Relaxed structures from a DFT study of Bi on As's site at the Ga core of the 90° Shockley partial in GaAs (F-43m)

They can include metastable forms and reference structures, such as a clean host or a free molecule. Learned potentials proposed many of the starting structures, and made any amorphous part.

The defect in the dipole's cell (As287BiGa288, charge +2), relaxed in r2SCAN:
576
Lattice="19.6274 -19.6999 0.0151 21.968 19.6999 -0.0305 0 0 16.0337" pbc="T T T"
Ga 22.713 -15.979 0.013
As 15.677 -13.532 0.01
As 22.617 -13.528 0.008
Ga 17.996 -12.707 0.011
As 10.989 -10.278 0.033
As 17.967 -10.248 0.008
Ga 20.285 -9.43 0.006
As 20.323 -6.971 0.006
As 27.2 -6.989 0
Ga 29.503 -6.201 0.018
Ga 8.595 -6.133 0.018
Ga 15.707 -6.147 0.005
Ga 22.641 -6.15 0.002
As 15.853 -3.689 0.016
As 22.763 -3.69 0.001
As 29.559 -3.745 0.011
Ga 3.77 -2.874 0.026
Ga 18.205 -2.87 0.011
Ga 25.083 -2.863 -0.007
As 18.53 -0.423 0.006
Ga 1.095 0.424 0.015
As 35.444 2.821 0.002
As 21.144 2.875 -0.004
As 14.35 3.001 -0.006
Ga 23.477 3.711 -0.007
Ga 37.753 3.711 -0.013
Ga 16.642 3.753 -0.005
As 30.601 6.097 0.031
As 16.707 6.186 0.005
As 23.583 6.164 -0.003
Ga 32.942 6.938 0.004
Ga 19.003 6.992 -0.003
Ga 25.913 6.974 0.001
As 12.131 9.414 -0.011
As 19.02 9.437 0.003
As 25.947 9.436 -0.003
Ga 14.429 10.207 0.027
Ga 21.317 10.262 -0.006
Ga 28.274 10.251 0.008
As 21.276 12.717 -0.011
As 28.246 12.72 -0.004
Ga 16.686 13.462 -0.01
Ga 23.578 13.538 -0.013
As 23.443 15.995 -0.014
Ga 18.843 16.797 -0.022
As 8.5 -3.665 0.059
As 3.439 -0.416 0.07
Ga 7.893 0.452 0.076
Ga 30.586 3.613 0.084
As 14.402 12.644 0.068
Ga 31.869 -3.018 0.214
Ga 13.906 0.616 0.242
As 32.429 -0.629 0.722
Ga 11.625 0.617 1.324
As 34.722 -0.622 1.738
Ga 12.176 -6.065 1.948
As 12.235 -3.575 1.861
As 28.788 -0.477 1.946
Ga 24.328 0.429 1.931
As 10.964 2.934 1.9
Ga 8.699 7.016 1.949
As 16.98 -16.816 2.009
Ga 19.282 -15.979 2.013
As 19.167 -13.529 2.011
As 26.039 -13.495 1.992
Ga 14.469 -12.748 2.016
Ga 21.469 -12.705 2.01
As 14.468 -10.266 2.012
As 21.436 -10.253 2.007
As 28.304 -10.255 1.991
Ga 30.613 -9.506 2.003
Ga 9.818 -9.405 2.03
Ga 16.801 -9.436 2.016
Ga 23.738 -9.429 2.006
As 30.603 -7.081 2.008
As 16.843 -6.968 2.021
As 23.768 -6.978 2.004
As 9.829 -6.91 2.016
Ga 19.179 -6.153 2.013
Ga 26.072 -6.173 2.001
As 5.016 -3.671 2.024
As 19.315 -3.693 2.023
As 26.166 -3.717 1.997
Ga 35.099 -3.04 2.006
Ga 21.65 -2.858 2.005
Ga 28.469 -2.934 2.012
Ga 14.675 -2.825 1.984
As 21.972 -0.409 1.983
Ga 17.484 0.431 2.023
Ga 39.269 0.434 1.969
As 4.234 2.879 1.998
As 17.714 2.879 2.002
As 24.637 2.874 1.986
Ga 34.155 3.565 2.008
Ga 20.024 3.705 2
Ga 27.011 3.669 1.996
Ga 6.485 3.772 1.965
Ga 13.212 3.822 1.977
As 27.088 6.138 1.999
As 34.103 6.062 1.998
As 13.266 6.238 2.005
As 20.127 6.158 2.002
Ga 29.436 6.937 2.04
Ga 15.574 6.984 2.011
Ga 22.437 6.989 2.001
As 15.577 9.419 2.026
As 22.471 9.446 2
As 29.462 9.426 2.014
Ga 17.869 10.239 2.008
Ga 24.786 10.268 2
As 17.828 12.686 2.006
As 24.758 12.731 1.994
Ga 20.113 13.521 1.995
Ga 27.076 13.564 2.001
As 19.991 15.975 1.986
Ga 22.267 16.814 1.986
As 21.96 19.273 1.983
Ga 32.888 -6.304 2.115
Ga 7.343 -2.811 2.083
As 15.177 -0.405 2.067
Ga 4.628 0.434 2.056
As 31.708 2.767 2.136
As 32.848 -3.874 2.238
As 7.022 -0.351 2.199
Ga 31.032 0.394 2.452
As 11.748 -0.366 3.674
Ga 11.172 -2.769 3.919
As 38.073 -0.432 3.91
Ga 27.645 0.405 3.901
Ga 35.689 0.411 3.875
Ga 9.858 3.813 3.933
As 9.842 6.239 3.947
As 20.436 -16.82 4.016
Ga 22.724 -15.982 4.016
As 15.675 -13.544 4.014
As 22.612 -13.536 4.013
Ga 17.996 -12.717 4.013
Ga 24.901 -12.709 4.008
As 10.983 -10.27 4.026
As 17.972 -10.259 4.013
As 24.861 -10.268 4.009
Ga 27.157 -9.474 3.999
Ga 13.304 -9.395 4.006
Ga 20.289 -9.437 4.011
As 20.329 -6.981 4.01
As 27.156 -7.043 4.006
As 13.325 -6.903 3.986
Ga 29.465 -6.335 4.012
Ga 22.642 -6.153 4.007
Ga 15.681 -6.116 4.02
Ga 8.672 -6.025 4.026
As 29.457 -3.921 4.001
As 36.226 -3.771 4.03
As 22.766 -3.698 4.003
As 15.778 -3.646 4.031
As 8.696 -3.512 4.03
Ga 3.78 -2.885 4.017
Ga 18.161 -2.852 4.016
Ga 25.079 -2.875 3.998
As 3.45 -0.426 4.017
As 25.346 -0.422 3.971
Ga 1.123 0.429 3.994
Ga 20.868 0.427 4.013
As 28.149 2.827 4.022
As 14.291 2.885 3.965
As 21.153 2.875 4.001
As 35.417 2.85 3.994
As 7.573 2.997 3.988
Ga 16.59 3.696 4.004
Ga 23.488 3.706 3.993
Ga 37.751 3.699 3.976
As 16.682 6.146 4.014
As 23.595 6.166 3.999
Ga 32.94 6.935 4.007
Ga 12.136 7.022 4.006
Ga 18.984 6.966 4.006
Ga 25.927 6.986 4
As 12.125 9.445 4.011
As 19.011 9.416 4.007
As 25.968 9.456 4
Ga 14.436 10.194 4.038
Ga 21.309 10.251 4.004
Ga 28.299 10.293 4.009
As 21.27 12.707 3.999
As 28.304 12.78 3.998
Ga 16.685 13.479 4.018
Ga 23.571 13.531 3.995
As 23.449 15.987 3.985
Ga 18.837 16.815 3.979
As 18.509 -0.406 4.062
Ga 14.057 0.424 4.06
Ga 30.57 3.607 4.131
As 30.596 6.093 4.072
As 14.419 12.622 4.078
Ga 31.665 -3.046 4.243
Ga 8.041 0.612 4.256
As 31.151 -0.642 4.77
Ga 10.321 0.614 5.368
As 28.848 -0.625 5.76
As 34.776 -0.485 5.925
Ga 39.243 0.423 5.922
As 10.943 2.934 5.917
As 16.957 -16.824 6.014
Ga 19.266 -15.99 6.017
As 19.157 -13.537 6.021
As 26.039 -13.493 6.023
Ga 14.507 -12.706 6.017
Ga 21.461 -12.715 6.018
As 21.428 -10.262 6.018
As 28.306 -10.255 6.004
As 14.486 -10.238 6.005
Ga 30.608 -9.481 6.032
Ga 9.819 -9.409 6.029
Ga 16.816 -9.426 6.013
Ga 23.729 -9.439 6.012
As 30.601 -7.054 6.039
As 16.856 -6.966 6.008
As 23.754 -6.992 6.014
As 9.829 -6.914 6.028
Ga 19.189 -6.151 6.011
Ga 26.059 -6.203 6.012
Ga 12.174 -6.065 6.01
As 26.126 -3.757 6.012
As 4.994 -3.697 6.013
As 19.324 -3.695 6.003
As 12.228 -3.57 6.007
Ga 28.425 -3.029 5.986
Ga 21.658 -2.862 6.005
Ga 35.073 -2.948 6.018
Ga 7.314 -2.837 5.993
As 21.979 -0.415 6.01
Ga 4.482 0.44 6.037
Ga 24.302 0.441 5.993
As 4.231 2.891 6.007
As 17.699 2.87 6.011
As 24.619 2.884 6.005
Ga 13.235 3.73 5.975
Ga 20.02 3.694 6.004
Ga 26.977 3.697 5.999
Ga 34.236 3.682 6.034
Ga 6.495 3.773 6.017
As 34.157 6.141 6.006
As 13.255 6.172 5.995
As 20.124 6.151 6.009
As 27.077 6.158 6.012
Ga 8.704 7.011 5.968
Ga 15.556 6.965 6.019
Ga 22.437 6.978 6.003
Ga 29.421 6.966 6.048
As 15.572 9.404 6.039
As 22.469 9.437 6.006
As 29.456 9.444 6.021
Ga 17.868 10.222 6.011
Ga 24.785 10.256 6.004
As 17.836 12.666 6.009
As 24.751 12.718 5.998
Ga 20.114 13.527 6
Ga 27.067 13.543 5.995
As 19.992 15.985 5.984
Ga 22.27 16.823 5.981
As 21.969 19.284 5.957
Ga 32.897 -6.292 6.092
Ga 14.643 -2.794 6.057
As 6.783 -0.413 6.099
Ga 17.338 0.429 6.065
As 31.908 2.819 6.15
As 32.862 -3.86 6.173
As 14.938 -0.341 6.192
Ga 32.55 0.438 6.458
As 10.182 -0.392 7.695
Ga 10.826 -2.789 7.922
As 25.501 -0.421 7.935
Ga 27.897 0.416 7.895
Ga 35.93 0.388 7.879
Ga 9.873 3.789 7.934
As 20.427 -16.82 8.021
Ga 22.714 -15.979 8.022
As 15.678 -13.532 8.026
As 22.617 -13.528 8.021
Ga 17.997 -12.707 8.027
Ga 24.9 -12.673 8.019
As 10.988 -10.277 8.027
As 17.967 -10.248 8.024
As 24.876 -10.233 8.018
Ga 13.315 -9.425 8.013
Ga 20.285 -9.43 8.022
Ga 27.179 -9.435 8.009
As 20.324 -6.972 8.022
As 27.199 -6.989 8.018
As 13.357 -6.948 7.991
Ga 29.503 -6.201 8.036
Ga 8.596 -6.135 8.032
Ga 15.707 -6.147 8.016
Ga 22.641 -6.149 8.019
As 36.223 -3.796 8.004
As 8.501 -3.666 7.997
As 15.855 -3.689 8
As 22.763 -3.69 8.016
As 29.559 -3.744 8.03
Ga 3.775 -2.873 8.014
Ga 18.207 -2.87 8.011
Ga 25.083 -2.863 8.009
As 18.535 -0.423 8.012
As 38.227 -0.439 7.962
Ga 1.103 0.426 8.019
Ga 20.858 0.429 7.997
As 35.445 2.822 8.018
As 7.623 2.91 8
As 21.145 2.875 8.01
As 28.184 2.853 7.98
As 14.354 3.005 8.012
Ga 23.477 3.711 8.008
Ga 37.754 3.711 8.002
Ga 16.646 3.756 8.014
As 30.601 6.097 8.045
As 9.838 6.216 7.967
As 16.709 6.188 8.022
As 23.583 6.165 8.013
Ga 32.941 6.938 8.009
Ga 12.138 6.988 7.997
Ga 19.005 6.993 8.014
Ga 25.914 6.974 8.017
As 12.131 9.415 8.006
As 19.021 9.438 8.019
As 25.947 9.436 8.014
Ga 14.429 10.207 8.044
Ga 21.318 10.263 8.009
Ga 28.275 10.251 8.027
As 21.277 12.718 8.006
As 28.246 12.72 8.008
Ga 16.686 13.463 8.007
Ga 23.58 13.539 8.002
As 23.446 15.997 7.984
Ga 18.844 16.797 7.995
As 3.452 -0.414 8.07
Ga 7.886 0.45 8.084
Ga 30.586 3.613 8.099
As 14.402 12.645 8.085
Ga 31.869 -3.018 8.232
Ga 13.91 0.621 8.259
As 32.429 -0.629 8.741
Ga 11.636 0.627 9.35
As 12.296 -3.578 9.848
As 34.723 -0.621 9.755
Ga 7.246 -2.759 9.947
Ga 24.327 0.428 9.946
As 10.967 2.94 9.92
As 16.981 -16.816 10.025
Ga 19.282 -15.979 10.029
As 19.166 -13.529 10.027
As 26.039 -13.5 10.009
Ga 14.469 -12.748 10.031
Ga 21.468 -12.704 10.024
As 14.466 -10.265 10.026
As 21.436 -10.252 10.023
As 28.303 -10.256 10.009
Ga 30.613 -9.506 10.02
Ga 9.826 -9.428 10.03
Ga 16.8 -9.435 10.031
Ga 23.737 -9.428 10.024
As 30.603 -7.081 10.025
As 16.842 -6.966 10.035
As 23.767 -6.978 10.022
As 9.842 -6.947 10.013
Ga 19.179 -6.152 10.028
Ga 26.072 -6.173 10.018
Ga 12.185 -6.07 9.967
As 4.971 -3.679 10.02
As 19.31 -3.691 10.032
As 26.164 -3.717 10.015
Ga 35.101 -3.04 10.024
Ga 21.646 -2.857 10.018
Ga 28.467 -2.934 10.029
Ga 14.717 -2.823 9.979
As 28.787 -0.477 9.963
As 21.97 -0.409 9.997
Ga 17.499 0.43 10.033
Ga 39.275 0.433 9.982
As 4.221 2.894 10.014
As 17.72 2.88 10.019
As 24.636 2.873 10.002
Ga 34.154 3.568 10.023
Ga 20.027 3.706 10.016
Ga 27.01 3.667 10.012
Ga 6.481 3.764 9.985
Ga 13.215 3.828 9.994
As 27.087 6.134 10.015
As 34.101 6.066 10.01
As 13.268 6.243 10.021
As 20.128 6.158 10.018
Ga 8.697 7.016 9.968
Ga 15.576 6.988 10.028
Ga 22.437 6.988 10.017
As 15.579 9.422 10.043
As 22.469 9.445 10.016
As 29.462 9.42 10.03
Ga 17.871 10.241 10.024
Ga 24.784 10.265 10.016
As 17.83 12.688 10.023
As 24.757 12.728 10.011
Ga 20.116 13.523 10.012
Ga 27.077 13.555 10.014
As 19.999 15.978 10
Ga 22.277 16.816 9.995
As 21.969 19.275 9.992
Ga 32.888 -6.303 10.132
As 15.2 -0.399 10.075
Ga 4.609 0.456 10.065
Ga 29.435 6.934 10.055
As 6.981 -0.317 10.194
As 31.707 2.768 10.153
As 32.85 -3.873 10.256
Ga 31.032 0.394 10.469
As 11.826 -0.31 11.69
Ga 11.397 -2.702 11.932
As 38.078 -0.431 11.926
Ga 27.643 0.404 11.918
Ga 35.692 0.413 11.892
As 20.431 -16.82 12.033
Ga 22.713 -15.974 12.034
As 15.674 -13.543 12.031
As 22.61 -13.53 12.03
Ga 17.995 -12.716 12.03
Ga 24.902 -12.712 12.025
As 10.982 -10.276 12.043
As 17.969 -10.257 12.03
As 24.861 -10.269 12.026
Ga 27.156 -9.475 12.017
Ga 13.303 -9.4 12.023
Ga 20.287 -9.436 12.028
As 20.326 -6.979 12.027
As 27.156 -7.043 12.023
As 13.331 -6.908 12.003
Ga 29.465 -6.335 12.029
Ga 8.679 -6.167 12.046
Ga 22.639 -6.152 12.024
Ga 15.686 -6.113 12.037
As 29.456 -3.921 12.017
As 36.232 -3.77 12.047
As 22.76 -3.696 12.02
As 15.787 -3.643 12.047
Ga 3.775 -2.869 12.035
Ga 18.166 -2.852 12.033
Ga 25.074 -2.875 12.015
As 3.446 -0.413 12.035
As 25.342 -0.422 11.988
Ga 1.121 0.428 12.011
Ga 20.868 0.425 12.03
As 28.148 2.826 12.039
As 14.308 2.905 11.982
As 21.152 2.873 12.018
As 35.416 2.853 12.01
As 7.566 2.98 12.005
Ga 16.602 3.708 12.021
Ga 23.486 3.701 12.01
Ga 37.752 3.7 11.993
Ga 9.847 3.806 11.952
As 9.841 6.234 11.964
As 16.688 6.155 12.03
As 23.59 6.159 12.016
Ga 32.941 6.933 12.024
Ga 12.133 7.019 12.023
Ga 18.989 6.971 12.022
Ga 25.92 6.973 12.017
As 12.125 9.444 12.028
As 19.013 9.42 12.024
As 25.955 9.439 12.017
Ga 21.311 10.254 12.021
Ga 28.283 10.268 12.026
As 21.272 12.709 12.016
As 28.286 12.744 12.015
Ga 16.686 13.48 12.035
Ga 23.574 13.533 12.012
As 23.449 15.99 12.002
Ga 18.845 16.816 11.995
Bi 8.742 -3.454 12.06
As 18.514 -0.406 12.079
Ga 14.109 0.451 12.074
Ga 30.569 3.607 12.148
As 30.595 6.092 12.089
Ga 14.436 10.194 12.055
As 14.42 12.622 12.095
Ga 31.665 -3.046 12.26
Ga 8.039 0.583 12.286
As 31.15 -0.642 12.787
Ga 10.306 0.599 13.346
As 28.847 -0.625 13.777
As 34.777 -0.484 13.94
Ga 39.245 0.422 13.941
As 10.937 2.921 13.928
As 16.956 -16.824 14.032
Ga 19.265 -15.99 14.036
As 19.156 -13.537 14.038
As 26.039 -13.499 14.04
Ga 14.506 -12.706 14.036
Ga 21.46 -12.714 14.037
As 21.427 -10.261 14.036
As 28.306 -10.256 14.02
As 14.484 -10.238 14.025
Ga 30.608 -9.482 14.048
Ga 16.814 -9.425 14.032
Ga 23.729 -9.439 14.028
As 16.855 -6.964 14.028
As 23.753 -6.991 14.03
Ga 26.058 -6.203 14.029
Ga 12.183 -6.07 14.026
Ga 19.188 -6.15 14.031
As 26.125 -3.757 14.028
As 19.317 -3.693 14.027
Ga 28.423 -3.029 14.002
Ga 21.653 -2.862 14.026
Ga 35.075 -2.947 14.033
As 21.975 -0.415 14.031
Ga 24.299 0.44 14.012
As 4.218 2.904 14.027
As 17.703 2.871 14.029
As 24.618 2.882 14.023
Ga 13.228 3.724 13.99
Ga 20.021 3.694 14.021
Ga 26.976 3.695 14.017
Ga 6.491 3.764 14.032
As 34.155 6.145 14.027
As 13.254 6.168 14.012
As 20.124 6.151 14.026
As 27.075 6.154 14.029
Ga 8.703 7.009 13.983
Ga 15.554 6.964 14.036
Ga 22.436 6.977 14.021
As 22.466 9.435 14.023
As 29.456 9.437 14.039
Ga 17.868 10.221 14.028
Ga 24.781 10.252 14.021
As 17.837 12.666 14.026
As 24.749 12.714 14.015
Ga 20.114 13.527 14.018
Ga 27.067 13.534 14.017
As 19.998 15.986 14.004
Ga 22.277 16.824 14.005
As 21.971 19.285 13.978
Ga 9.828 -9.434 14.064
As 30.601 -7.054 14.056
As 9.844 -6.953 14.068
Ga 32.897 -6.292 14.109
As 4.947 -3.706 14.053
As 12.284 -3.571 14.051
Ga 14.679 -2.795 14.096
As 6.734 -0.362 14.147
Ga 17.346 0.429 14.086
Ga 4.449 0.457 14.073
Ga 34.235 3.684 14.053
Ga 29.419 6.962 14.066
As 15.572 9.403 14.056
As 32.863 -3.859 14.189
Ga 7.206 -2.773 14.175
As 14.955 -0.339 14.212
As 31.908 2.82 14.166
Ga 32.551 0.439 14.474
As 10.187 -0.391 15.68
Ga 10.823 -2.785 15.934
Ga 27.896 0.416 15.912
Ga 35.929 0.388 15.896
Ga 9.874 3.787 15.946
As 20.427 -16.82 16.042
Ga 24.9 -12.674 16.032
As 24.876 -10.233 16.033
Ga 13.315 -9.425 16.035
Ga 27.179 -9.435 16.024
As 13.357 -6.948 16.013
As 36.223 -3.797 16.02
As 25.501 -0.421 15.952
As 38.226 -0.439 15.98
Ga 20.855 0.429 16.021
As 7.624 2.911 16.022
As 28.184 2.854 15.998
As 9.839 6.215 15.982
Ga 12.138 6.987 16.013
